Relaxed crystal structures

Fe11TiO16 (Pnnm), relaxed in r2SCAN+U:
{"group": "Pnnm", "cell": {"a": 8.495, "b": 11.935, "c": 5.967}, "sites": [["Fe", "2a", 0, 0, 0], ["Fe", "4g", 0.0052, 0.2415, 0], ["Fe", "4g", 0.369, 0.8756, 0], ["Fe", "4g", 0.3703, 0.3746, 0], ["Fe", "8h", 0.2489, 0.1264, 0.25], ["Ti", "2c", 0, 0.5, 0], ["O", "4g", 0.2318, 0.5011, 0], ["O", "4g", 0.2382, 0.2495, 0], ["O", "4g", 0.2394, 0.7463, 0], ["O", "4g", 0.2447, 0.0057, 0], ["O", "8h", -0.0014, 0.13, 0.244], ["O", "8h", 0.0027, 0.3792, 0.2308]]}

Zn3CoFe8O16 (Cm), relaxed in r2SCAN+U:
{"group": "Cm", "cell": {"a": 10.314, "b": 5.973, "c": 10.35, "beta": 109.52}, "sites": [["Zn", "2a", 0.5, 0, 0.5], ["Zn", "2a", 0.6307, 0, 0.8795], ["Zn", "2a", 0.1303, 0, 0.3781], ["Co", "2a", 0.5663, 0, 0.1902], ["Fe", "2a", 0.0015, 0, 0.0034], ["Fe", "2a", 0.3184, 0, 0.9411], ["Fe", "2a", 0.8111, 0, 0.4372], ["Fe", "2a", 0.0661, 0, 0.6897], ["Fe", "4b", 0.3151, 0.2492, 0.6896], ["Fe", "4b", 0.8155, 0.2482, 0.1927], ["O", "2a", 0.1987, 0, 0.0664], ["O", "2a", 0.9377, 0, 0.8077], ["O", "4b", 0.9317, 0.2581, 0.0627], ["O", "2a", 0.7054, 0, 0.572], ["O", "2a", 0.4323, 0, 0.2983], ["O", "4b", 0.436, 0.2714, 0.5728], ["O", "2a", 0.6992, 0, 0.0793], ["O", "2a", 0.427, 0, 0.8112], ["O", "4b", 0.6958, 0.2709, 0.8104], ["O", "2a", 0.196, 0, 0.5808], ["O", "2a", 0.9277, 0, 0.3109], ["O", "4b", 0.2011, 0.2644, 0.314]]}
